Relaxed point defects in NiMn3Li8O12 (P2)

Each is one defect in a periodic cell, named by the atoms that it adds and removes. Nearby atoms may have rearranged, and its site needn't be the most stable one. Unless it was free, the lattice is the bulk crystal's, which may come from another functional.

One O vacancy (Li32Mn12Ni4O47, net moment 12 μB), relaxed in r2SCAN+rVV10:
95
Lattice="-9.7518 0 -0.0045 1.6463 8.4342 -4.6794 0 -16.8684 0" pbc="T T T"
Ni -8.083 -7.045 -4.668
Li -3.219 -4.255 -4.679
Li -8.099 -4.24 -4.676
Mn -0.782 -2.827 -4.671
Mn -8.103 -1.403 -4.676
Mn -3.23 -1.41 -4.674
Li -5.666 -0.01 -4.66
Li -0.785 -0.004 -4.667
Ni -8.106 1.396 -4.679
Mn -5.664 2.781 -4.674
Li -8.106 4.194 -4.678
Li -3.229 4.202 -4.675
Mn -5.666 5.608 -4.681
Mn -0.795 5.627 -4.675
Mn -8.105 7.024 -4.682
Mn -3.236 7.043 -4.667
O -2.363 2.693 -3.655
O -4.815 -9.929 -3.62
O 0.076 -9.942 -3.617
O -7.376 -8.437 -3.617
O -2.574 -8.426 -3.59
O 0.101 -6.958 -3.632
O -7.207 -5.783 -3.601
O -2.379 -5.748 -3.635
O -4.956 -4.253 -3.592
O -0.094 -4.228 -3.602
O -7.232 -2.72 -3.627
O -2.361 -2.714 -3.62
O -4.798 -1.51 -3.625
O 0.078 -1.51 -3.618
O -7.405 0.007 -3.618
O -2.522 0.006 -3.636
O -4.779 1.481 -3.641
O 0.089 1.486 -3.64
O -7.241 2.688 -3.633
O -4.971 4.199 -3.607
O -0.105 4.201 -3.613
O -7.237 5.71 -3.629
O -2.364 5.717 -3.62
Li -1.623 -7.089 -2.358
Li -1.607 -4.194 -2.356
Li -6.489 -12.628 -2.335
Li -1.605 -12.615 -2.334
Li -8.92 -11.3 -2.338
Li -4.049 -11.33 -2.334
Li -6.482 -9.808 -2.345
Li -1.602 -9.806 -2.346
Li 0.801 -8.434 -2.349
Li 0.813 -5.594 -2.343
Li -3.968 -5.464 -2.3
Li -6.482 -4.203 -2.345
Li -8.926 -2.881 -2.35
Li -4.057 -2.845 -2.34
Li -6.465 -1.377 -2.349
Li -1.609 -1.36 -2.337
Li -4.031 0.045 -2.318
Li 0.817 0.014 -2.346
Li -6.486 1.337 -2.331
Li -1.623 1.358 -2.315
Li -4.033 2.818 -2.328
Li 0.817 2.842 -2.327
Li -3.951 -8.567 -2.225
Li -6.665 -7.116 -2.237
O -3.116 -12.668 -1.073
O -8.034 -12.599 -1.117
O -5.739 -11.156 -1.055
O -0.864 -11.146 -1.05
O -3.3 -9.956 -1.051
O -5.567 -8.425 -1.08
O -0.703 -8.429 -1.05
O -3.33 -6.943 -1.077
O -5.734 -5.756 -1.064
O -7.999 -4.238 -1.07
O -3.121 -4.219 -1.074
O -8.185 -1.532 -1.068
O -0.682 0.001 -1.051
O -3.198 1.496 -1.104
O -5.742 -14.187 -1.035
O -0.809 -14.167 -1.025
O -8.171 -9.927 -1.048
O -8.196 -6.953 -1.036
O -0.856 -5.745 -1.044
O -5.741 -2.719 -1.049
O -0.87 -2.712 -1.05
O -3.308 -1.494 -1.044
O -5.606 0.008 -1.04
O -8.158 1.448 -1.013
Li -7.355 -0.096 -0.104
Ni -4.876 -15.471 -0.018
Mn -7.309 -14.058 -0.036
Mn -2.428 -14.107 -0.019
Mn -7.317 -11.258 -0.015
Ni -4.871 -7.038 -0.014
Mn -2.435 -5.649 -0.005
Li -2.439 0.017 -0.01
